Relaxed structures: In0.3125Ga0.6875As/In0.25Al0.75As0.5625P0.4375 on In0.25Al0.75As(001)

Each layer is strained to the substrate's lattice, and an alloy is one quasirandom cell.

Bulk In0.25Al0.75As0.5625P0.4375, strained in its (001) plane (12 Al, 9 As, 4 In and 7 P atoms), relaxed in r2SCAN+rVV10:
32
Lattice="8.1614 0 0 0 8.1614 0 0 0 11.1508" pbc="T T T"
Al 4.088 4.142 0.624
Al 8.158 4.097 0.587
In 0.021 8.143 0.621
In 4.057 8.097 0.669
As 6.149 4.1 2.043
As 2.019 4.2 1.961
P 2.021 8.049 2.154
As 6.138 8.154 2.243
In 2.02 2.053 3.453
Al 6.148 2.092 3.513
Al 1.975 6.117 3.5
Al 6.19 6.079 3.554
As 4.061 6.019 4.826
As 4.158 2.143 4.917
P 0.024 6.113 4.92
As 8.09 2.042 5.01
Al 0.04 4.143 6.299
Al 4.037 4.104 6.342
Al 0.034 8.094 6.322
In 4.054 8.139 6.358
P 2.023 4.094 7.652
As 6.133 4.107 7.659
P 1.929 8.144 7.78
As 6.235 8.139 7.8
Al 1.974 2.08 8.994
Al 2.018 6.076 9.033
Al 6.183 2.084 9.07
Al 6.132 6.078 9.109
P 0.005 6.016 10.349
P 4.069 6.029 10.325
P 0.019 2.141 10.376
As 4.06 2.124 10.353

A superlattice of the two layers (17 Al, 39 As, 15 Ga, 16 In and 9 P atoms), relaxed in r2SCAN:
96
Lattice="8.1614 0 0 0 8.1614 0 0 0 34.1566" pbc="T T T"
Ga 4.064 4.136 0.833
In 0.025 4.158 0.795
In 0.016 8.082 0.75
In 4.071 8.123 0.79
As 2.125 4.093 2.346
As 6.041 4.202 2.253
As 6.137 8.049 2.325
As 2.033 0 2.4
In 6.122 2.061 3.725
Ga 6.109 6.108 3.749
Ga 2.051 2.055 3.758
Ga 2.058 6.116 3.76
As 4.099 6.122 5.142
As 8.148 6.107 5.121
As 4.002 2.041 5.225
As 0.088 2.051 5.22
Ga 0 4.11 6.55
Ga 4.083 4.108 6.547
Ga 0 8.129 6.549
Ga 4.084 8.134 6.546
As 6.121 4.078 7.941
As 2.044 4.177 7.885
As 2.055 8.061 7.898
As 6.107 0.001 7.955
Ga 2.058 6.109 9.338
Ga 6.108 6.111 9.34
In 2.061 2.047 9.36
Ga 6.104 2.05 9.353
As 4.07 6.045 10.748
As 0.014 6.131 10.669
As 8.064 2.018 10.782
As 4.179 2.123 10.864
In 0.009 4.11 12.286
Ga 4.087 4.12 12.27
In 0.013 8.118 12.34
In 4.079 8.128 12.32
As 6.026 4.18 13.736
As 2.147 4.075 13.784
As 6.118 8.057 13.895
As 2.056 0.005 13.957
Ga 2.071 6.066 15.243
Ga 2.079 2.094 15.27
In 6.093 2.085 15.276
Ga 6.098 6.068 15.253
As 8.157 6.002 16.583
As 0.104 2.137 16.706
As 4.092 6.018 16.653
As 3.985 2.122 16.796
Al 0.004 4.11 18.115
In 0.03 8.111 18.127
Al 4.084 4.121 18.182
In 4.053 8.1 18.212
As 2.012 4.224 19.492
As 6.157 4.095 19.561
P 2.013 8.037 19.678
As 6.15 8.154 19.752
In 2.008 2.055 20.946
Al 6.154 2.088 21.018
Al 1.975 6.125 21.028
Al 6.188 6.08 21.056
As 4.066 6.018 22.326
As 4.154 2.145 22.399
P 0.016 6.114 22.416
As 8.089 2.042 22.505
Al 0.037 4.143 23.777
Al 4.036 4.1 23.824
Al 0.03 8.094 23.799
In 4.053 8.144 23.836
P 2.016 4.095 25.116
As 6.135 4.106 25.125
P 1.923 8.145 25.241
As 6.235 8.14 25.264
Al 1.962 2.078 26.44
Al 6.186 2.083 26.518
Al 2.007 6.079 26.481
Al 6.136 6.08 26.559
P 4.063 6.032 27.74
P 0.015 2.139 27.824
As 4.055 2.125 27.764
P 0.003 6.023 27.803
Al 4.081 4.142 29.164
Al 8.154 4.095 29.172
In 0.015 8.149 29.228
In 4.051 8.102 29.213
As 2.036 4.192 30.509
As 6.117 4.101 30.583
P 2.045 8.064 30.723
As 6.099 0 30.81
In 2.069 2.069 32.022
Al 2.004 6.11 32.025
Al 6.095 2.111 32.055
Al 6.15 6.07 32.087
P 0.023 6.098 33.326
As 8.072 2.061 33.449
As 4.049 6.012 33.412
As 4.17 2.162 33.555
